Relaxed surfaces of IrIn15Sb16 (I-4m2)

Miller indices refer to the conventional cell with roughly a = 9.2 Å, c = 25.9 Å. A slab's termination, or an adsorbate's site, needn't be the most stable one. Unless it was free, the lattice is the bulk crystal's, which may come from another functional.

A (100) slab (30 In, 2 Ir and 32 Sb atoms), relaxed in r2SCAN+rVV10 with the first 32 atoms held:
64
Lattice="9.2171 0 0 0 25.6418 0 0 0 21.4423" pbc="T T F"
Sb 0 1.403 9.285
In 2.251 3.146 9.433
In 6.966 3.146 9.433
Sb 0 20.813 9.442
Sb 4.609 20.914 9.426
In 2.263 22.496 9.421
In 6.955 22.496 9.421
Sb 4.609 1.605 9.46
Sb 4.609 7.992 9.507
Sb 0 8.093 9.522
In 2.346 9.675 9.527
In 6.871 9.675 9.527
Sb 0 14.426 9.489
In 2.357 15.967 9.516
In 6.86 15.967 9.516
Sb 4.609 14.224 9.664
In 0 0.027 11.779
In 4.609 0 11.779
Sb 2.256 4.728 11.779
Sb 6.961 4.728 11.779
In 4.609 6.308 11.779
In 0 6.41 11.779
Sb 2.494 11.418 11.779
Sb 6.723 11.418 11.779
In 0 12.794 11.779
Ir 4.609 12.821 11.779
Sb 2.337 17.65 11.779
Sb 6.88 17.65 11.779
In 0 19.231 11.779
In 4.609 19.334 11.779
Sb 2.29 24.037 11.779
Sb 6.927 24.037 11.779
Sb 2.281 4.523 6.917
Sb 6.936 4.523 6.917
Sb 2.284 10.857 6.926
Sb 6.933 10.857 6.926
Sb 2.337 17.236 6.946
Sb 6.88 17.236 6.946
Sb 1.98 24.074 7.051
Sb 7.237 24.074 7.051
Ir 0 25.616 7.238
In 4.609 25.125 7.641
In 0 5.928 7.73
In 4.609 5.861 7.693
In 4.609 12.195 7.696
In 0 12.269 7.725
In 0 18.581 7.74
In 4.609 18.669 7.747
In 2.366 9.149 13.458
In 6.851 9.149 13.458
In 2.233 15.461 13.507
In 6.984 15.461 13.507
In 2.301 2.604 13.592
In 6.917 2.604 13.592
In 2.297 21.903 13.575
In 6.92 21.903 13.575
Sb 4.609 14.003 14.014
Sb 0 7.858 14.245
Sb 4.609 7.698 14.288
Sb 0 20.497 14.348
Sb 0 1.216 14.372
Sb 4.609 1.228 14.37
Sb 0 14.035 14.365
Sb 4.609 20.527 14.367

A (100) slab (30 In, 2 Ir and 32 Sb atoms), relaxed in r2SCAN+rVV10 with the first 32 atoms held:
64
Lattice="9.2171 0 0 0 25.6418 0 0 0 21.4423" pbc="T T F"
Sb 2.281 4.523 5.667
Sb 6.936 4.523 5.667
Sb 2.284 10.857 5.676
Sb 6.933 10.857 5.676
Sb 2.337 17.236 5.696
Sb 6.88 17.236 5.696
Sb 1.98 24.074 5.801
Sb 7.237 24.074 5.801
Ir 0 25.616 5.988
In 4.609 5.861 6.443
In 4.609 12.195 6.446
In 4.609 25.125 6.391
In 0 5.928 6.48
In 0 12.269 6.475
In 0 18.581 6.49
In 4.609 18.669 6.497
Sb 0 1.403 8.035
Sb 4.609 1.605 8.21
In 2.251 3.146 8.183
In 6.966 3.146 8.183
Sb 0 14.426 8.239
Sb 0 20.813 8.192
Sb 4.609 20.914 8.176
In 2.263 22.496 8.171
In 6.955 22.496 8.171
Sb 4.609 7.992 8.257
Sb 0 8.093 8.272
In 2.346 9.675 8.277
In 6.871 9.675 8.277
In 2.357 15.967 8.266
In 6.86 15.967 8.266
Sb 4.609 14.224 8.414
In 0 0.03 10.546
Sb 2.269 4.797 10.5
Sb 6.948 4.797 10.5
Sb 2.408 11.428 10.512
Sb 6.809 11.428 10.512
Ir 4.609 12.695 10.456
Sb 2.306 17.672 10.511
Sb 6.911 17.672 10.511
Sb 2.311 24.043 10.529
Sb 6.907 24.043 10.529
In 4.609 0.066 10.618
In 4.609 6.409 10.622
In 0 6.503 10.645
In 0 19.338 10.637
In 4.609 19.357 10.6
In 0 12.918 10.659
In 2.297 2.683 12.324
In 6.92 2.683 12.324
In 2.354 9.219 12.265
In 6.864 9.219 12.265
In 2.255 15.516 12.282
In 6.962 15.516 12.282
In 2.306 21.951 12.368
In 6.911 21.951 12.368
Sb 4.609 13.939 12.646
Sb 0 1.281 13.105
Sb 4.609 7.791 13.117
Sb 0 7.925 13.107
Sb 4.609 1.331 13.168
Sb 0 14.15 13.22
Sb 0 20.578 13.195
Sb 4.609 20.56 13.176

A (100) slab with C added as an adsorbate (1 C, 30 In, 2 Ir and 32 Sb atoms), relaxed in r2SCAN+rVV10 with the first 32 atoms held:
65
Lattice="9.2171 0 0 0 25.6418 0 0 0 21.4423" pbc="T T F"
Sb 0 1.216 5.821
Sb 4.609 1.228 5.822
Sb 0 14.035 5.827
Sb 0 20.497 5.844
Sb 4.609 20.527 5.825
Sb 4.609 7.698 5.904
Sb 0 7.858 5.947
Sb 4.609 14.003 6.178
In 2.301 2.604 6.6
In 6.917 2.604 6.6
In 2.297 21.903 6.617
In 6.92 21.903 6.617
In 2.366 9.149 6.734
In 6.851 9.149 6.734
In 2.233 15.461 6.685
In 6.984 15.461 6.685
In 0 0.027 8.414
In 4.609 0 8.414
Sb 2.256 4.728 8.414
Sb 6.961 4.728 8.414
In 4.609 6.308 8.414
In 0 6.41 8.414
Sb 2.494 11.418 8.414
Sb 6.723 11.418 8.414
In 0 12.794 8.414
Ir 4.609 12.821 8.414
Sb 2.337 17.65 8.414
Sb 6.88 17.65 8.414
In 0 19.231 8.414
In 4.609 19.334 8.414
Sb 2.29 24.037 8.414
Sb 6.927 24.037 8.414
Sb 4.627 14.386 10.404
Sb 4.533 1.671 10.7
Sb 4.598 8.026 10.672
Sb 9.206 8.114 10.667
Sb 0.016 14.497 10.661
Sb 4.871 20.93 10.72
In 2.448 22.373 10.732
Sb 9.111 1.505 10.778
In 2.337 9.739 10.767
In 6.861 9.739 10.768
In 2.355 16.094 10.798
In 6.901 16.098 10.801
Sb 0.067 20.852 10.756
In 2.15 3.249 10.894
In 6.885 3.264 10.863
In 7.183 22.77 10.951
In 4.608 12.359 12.381
Ir 8.526 25.19 12.396
In 4.571 5.944 12.525
In 9.178 6.003 12.506
In 0 12.367 12.456
In 0.042 18.686 12.537
In 4.67 18.77 12.48
In 4.735 25.239 12.525
C 0.884 24.672 12.76
Sb 2.316 11.018 13.297
Sb 6.9 11.018 13.297
Sb 2.391 17.366 13.345
Sb 2.246 4.615 13.38
Sb 6.891 4.609 13.368
Sb 6.929 17.343 13.361
Sb 2.567 23.607 13.368
Sb 6.803 23.725 13.64

A (100) slab with C added as an adsorbate (1 C, 30 In, 2 Ir and 32 Sb atoms), relaxed in r2SCAN+rVV10 with the first 32 atoms held:
65
Lattice="9.2171 0 0 0 25.6418 0 0 0 21.4423" pbc="T T F"
Sb 0 1.216 5.821
Sb 4.609 1.228 5.822
Sb 0 14.035 5.827
Sb 0 20.497 5.844
Sb 4.609 20.527 5.825
Sb 4.609 7.698 5.904
Sb 0 7.858 5.947
Sb 4.609 14.003 6.178
In 2.301 2.604 6.6
In 6.917 2.604 6.6
In 2.297 21.903 6.617
In 6.92 21.903 6.617
In 2.366 9.149 6.734
In 6.851 9.149 6.734
In 2.233 15.461 6.685
In 6.984 15.461 6.685
In 0 0.027 8.414
In 4.609 0 8.414
Sb 2.256 4.728 8.414
Sb 6.961 4.728 8.414
In 4.609 6.308 8.414
In 0 6.41 8.414
Sb 2.494 11.418 8.414
Sb 6.723 11.418 8.414
In 0 12.794 8.414
Ir 4.609 12.821 8.414
Sb 2.337 17.65 8.414
Sb 6.88 17.65 8.414
In 0 19.231 8.414
In 4.609 19.334 8.414
Sb 2.29 24.037 8.414
Sb 6.927 24.037 8.414
Sb 4.609 14.372 10.413
Sb 4.609 1.657 10.711
Sb 4.609 8.012 10.682
Sb 0 8.118 10.666
Sb 0 14.491 10.66
Sb 0 20.841 10.733
Sb 0 1.449 10.838
In 2.353 9.731 10.779
In 6.865 9.731 10.779
In 2.335 16.089 10.79
In 6.882 16.089 10.79
Sb 4.609 20.931 10.753
In 2.239 3.235 10.863
In 6.978 3.235 10.863
In 2.262 22.564 10.858
In 6.955 22.564 10.858
In 4.609 12.346 12.401
In 4.609 5.903 12.517
In 0 5.993 12.503
In 0 12.366 12.459
In 0 18.68 12.511
In 4.609 18.751 12.5
In 4.609 25.171 12.523
Ir 0 25.422 12.848
Sb 2.311 11.014 13.307
Sb 6.907 11.014 13.307
Sb 2.332 17.333 13.347
Sb 6.886 17.333 13.347
Sb 2.149 23.997 13.294
Sb 7.068 23.997 13.294
Sb 2.276 4.589 13.363
Sb 6.941 4.589 13.363
C 0 0.893 14.112

A (100) slab (30 In, 2 Ir and 32 Sb atoms), relaxed in r2SCAN+rVV10 with the first 32 atoms held:
64
Lattice="9.2171 0 0 0 25.6418 0 0 0 21.4423" pbc="T T F"
Sb 0 1.216 5.821
Sb 4.609 1.228 5.822
Sb 0 14.035 5.827
Sb 0 20.497 5.844
Sb 4.609 20.527 5.825
Sb 4.609 7.698 5.904
Sb 0 7.858 5.947
Sb 4.609 14.003 6.178
In 2.301 2.604 6.6
In 6.917 2.604 6.6
In 2.297 21.903 6.617
In 6.92 21.903 6.617
In 2.366 9.149 6.734
In 6.851 9.149 6.734
In 2.233 15.461 6.685
In 6.984 15.461 6.685
In 0 0.027 8.414
In 4.609 0 8.414
Sb 2.256 4.728 8.414
Sb 6.961 4.728 8.414
In 4.609 6.308 8.414
In 0 6.41 8.414
Sb 2.494 11.418 8.414
Sb 6.723 11.418 8.414
In 0 12.794 8.414
Ir 4.609 12.821 8.414
Sb 2.337 17.65 8.414
Sb 6.88 17.65 8.414
In 0 19.231 8.414
In 4.609 19.334 8.414
Sb 2.29 24.037 8.414
Sb 6.927 24.037 8.414
Sb 4.625 14.37 10.413
Sb 4.558 1.662 10.702
Sb 4.606 8.022 10.676
Sb 9.213 8.129 10.658
Sb 0.014 14.492 10.661
Sb 0.04 20.804 10.745
In 2.35 9.738 10.778
In 6.862 9.739 10.78
In 2.355 16.087 10.787
In 6.896 16.092 10.788
Sb 4.754 21.041 10.761
In 2.298 22.529 10.843
Sb 9.167 1.407 10.867
In 2.202 3.215 10.873
In 6.922 3.21 10.864
In 7.149 22.722 10.941
Ir 8.699 24.791 11.964
In 4.612 12.351 12.405
In 4.593 5.925 12.519
In 9.198 6.006 12.49
In 0.005 12.368 12.46
In 0.034 18.636 12.511
In 4.66 18.818 12.456
In 4.271 25.172 12.493
Sb 1.658 24.133 13.127
Sb 6.923 4.603 13.349
Sb 2.315 11.014 13.31
Sb 6.91 11.016 13.31
Sb 6.893 17.338 13.34
Sb 2.407 17.355 13.326
Sb 2.259 4.614 13.355
Sb 6.836 24.329 13.546
